Relaxed surfaces of AgCr2Se4 (R-3m)

Miller indices refer to the conventional cell with roughly a = 7.2 Å, c = 21.2 Å. A slab's termination, or an adsorbate's site, needn't be the most stable one. Unless it was free, the lattice is the bulk crystal's, which may come from another functional.

A (0001) slab (4 Ag, 8 Cr and 16 Se atoms, net moment 21 μB), relaxed in r2SCAN:
28
Lattice="7.2478 0 0 -3.6239 6.2768 0 0 0 27.4678" pbc="T T F"
Ag 0 0 7.363
Se 0 2.149 8.837
Se 3.624 2.092 8.815
Se -1.763 5.202 8.837
Se 1.763 5.202 8.837
Cr 0 0 10.344
Cr 3.624 0.057 10.263
Cr 1.861 3.11 10.263
Cr 5.387 3.11 10.263
Se 0 4.185 11.592
Se 1.854 1.07 11.716
Se 5.394 1.07 11.716
Se 3.624 4.136 11.716
Ag 0 0 13.361
Ag 0 4.185 14.107
Se 3.624 0.049 15.752
Se 1.854 3.114 15.752
Se 5.394 3.114 15.752
Se 0 0 15.876
Cr 0 4.185 17.123
Cr 1.861 1.075 17.205
Cr 5.387 1.075 17.205
Cr 3.624 4.128 17.205
Se 0 2.036 18.63
Se -1.861 5.259 18.63
Se 1.861 5.259 18.63
Se 3.624 2.092 18.653
Ag 0 4.185 20.105

A (01-12) slab (4 Ag, 8 Cr and 16 Se atoms, net moment 20 μB), relaxed in r2SCAN with the first 13 atoms held:
28
Lattice="7.2478 0 0 0 8.1152 0 0 0 23.7578" pbc="T T F"
Se 1.77 6.659 10.823
Se 5.478 6.659 10.823
Cr 0 4.879 11.002
Cr 3.624 4.879 11.002
Se 1.77 3.099 11.18
Se 5.478 3.099 11.18
Ag 3.624 7.498 12.578
Se 0 4.977 13.503
Se 3.624 5.003 13.575
Cr 1.812 3.26 13.691
Cr 5.436 3.26 13.691
Se 0 1.518 13.806
Se 3.624 1.544 13.878
Se 0 8.058 7.833
Se 3.624 0.008 7.93
Se 0 4.77 8.415
Se 3.624 4.766 8.387
Cr 1.829 6.536 8.475
Cr 5.419 6.536 8.475
Ag 0 2.151 9.123
Ag 3.624 2.177 9.279
Ag 0 7.056 15.077
Cr 0 1.663 16.113
Se 1.805 3.395 16.238
Se 5.443 3.395 16.238
Cr 3.624 1.622 16.259
Se 1.759 0.137 16.85
Se 5.489 0.137 16.85

A (02-27) slab (10 Ag, 20 Cr and 40 Se atoms, net moment 50.3 μB), relaxed in r2SCAN with the first 14 atoms held:
70
Lattice="7.2478 0 0 3.6239 20.1963 0 0 0 23.7497" pbc="T T F"
Se 3.624 19.481 11.522
Se 1.77 9.329 11.573
Se 5.478 9.329 11.573
Se 7.248 19.486 11.599
Ag 3.624 16.81 11.819
Cr 1.812 0.995 11.875
Cr 5.436 0.995 11.875
Ag 3.624 5.376 11.931
Cr 3.624 11.093 11.875
Cr 7.248 11.093 11.875
Se 3.624 2.705 12.228
Se 7.248 2.699 12.151
Se 5.478 12.856 12.177
Se 9.017 12.856 12.177
Se 3.624 4.006 7.198
Se 7.248 3.958 7.259
Se 5.46 14.04 7.26
Se 9.036 14.04 7.26
Se 7.248 7.274 7.543
Ag 3.624 1.361 7.557
Se 3.624 7.27 7.649
Se 5.508 17.299 7.615
Se 8.987 17.299 7.615
Cr 1.792 5.628 7.832
Cr 5.455 5.628 7.832
Cr 3.624 15.711 7.76
Cr 7.248 15.621 7.989
Se 1.772 1.586 9.413
Se 5.475 1.586 9.413
Ag 7.248 8.943 9.448
Se 3.624 11.713 9.394
Se 7.248 11.679 9.379
Ag 3.624 8.957 9.547
Ag 7.248 17.945 9.592
Cr 7.248 3.344 9.689
Cr 5.468 13.404 9.688
Cr 9.027 13.404 9.688
Cr 3.624 3.348 9.772
Se 1.726 5.122 10.132
Se 5.521 5.122 10.132
Se 3.624 15.066 10.055
Se 7.248 15.139 10.28
Se 7.248 7.047 13.47
Se 5.521 17.064 13.618
Se 8.974 17.064 13.618
Se 3.624 7.119 13.694
Cr 3.624 18.838 13.977
Cr 1.779 8.781 14.061
Cr 5.468 8.781 14.061
Cr 7.248 18.841 14.061
Ag 7.248 4.241 14.157
Ag 3.624 13.229 14.203
Se 1.851 0.403 14.336
Se 5.396 0.403 14.336
Ag 7.248 13.242 14.302
Se 3.624 10.473 14.355
Se 7.248 10.507 14.37
Cr 7.248 6.564 15.761
Cr 5.455 16.558 15.918
Cr 9.04 16.558 15.918
Cr 3.624 6.475 15.99
Se 1.74 4.887 16.135
Se 5.508 4.887 16.135
Se 3.624 14.915 16.101
Ag 7.248 0.628 16.193
Se 7.248 14.911 16.207
Se 1.788 8.145 16.49
Se 5.46 8.145 16.49
Se 7.248 18.228 16.491
Se 3.624 18.18 16.551

A (01-15) slab (6 Ag, 12 Cr and 24 Se atoms, net moment 30.4 μB), relaxed in r2SCAN with the first 17 atoms held:
42
Lattice="7.2478 0 0 3.6239 12.5613 0 0 0 24.4962" pbc="T T F"
Se 1.77 0.67 10.347
Se 5.478 0.67 10.347
Ag 3.624 4.627 10.674
Se 3.624 7.309 10.842
Se 7.248 7.301 10.918
Cr 5.436 8.933 11.483
Cr 9.06 8.933 11.483
Se 3.624 10.565 12.049
Se 7.248 10.557 12.125
Ag 3.624 0.678 12.292
Se 1.77 4.634 12.62
Se 5.478 4.634 12.62
Cr 3.624 6.319 13.221
Cr 7.248 6.319 13.221
Se 5.478 8.004 13.822
Se 9.017 8.004 13.822
Ag 3.624 11.961 14.149
Se 3.624 0.218 7.266
Ag 7.248 10.185 7.254
Se 7.248 0.082 7.398
Cr 1.794 1.658 8.215
Cr 5.453 1.658 8.215
Se 7.248 3.326 8.265
Se 3.624 3.306 8.467
Se 5.398 9.889 9.116
Se 9.098 9.889 9.116
Cr 3.624 11.576 9.685
Cr 7.248 11.555 9.791
Ag 7.248 4.62 10.442
Se 7.248 2.121 14.074
Se 3.624 2.134 14.305
Cr 1.766 3.71 14.983
Cr 5.482 3.71 14.983
Se 3.624 5.308 15.596
Se 7.248 5.354 15.568
Ag 3.624 8.037 15.681
Cr 7.248 1.221 16.246
Se 5.363 12.068 16.279
Se 9.133 12.068 16.279
Cr 3.624 1.087 16.443
Se 1.787 2.639 17.252
Se 5.461 2.639 17.252
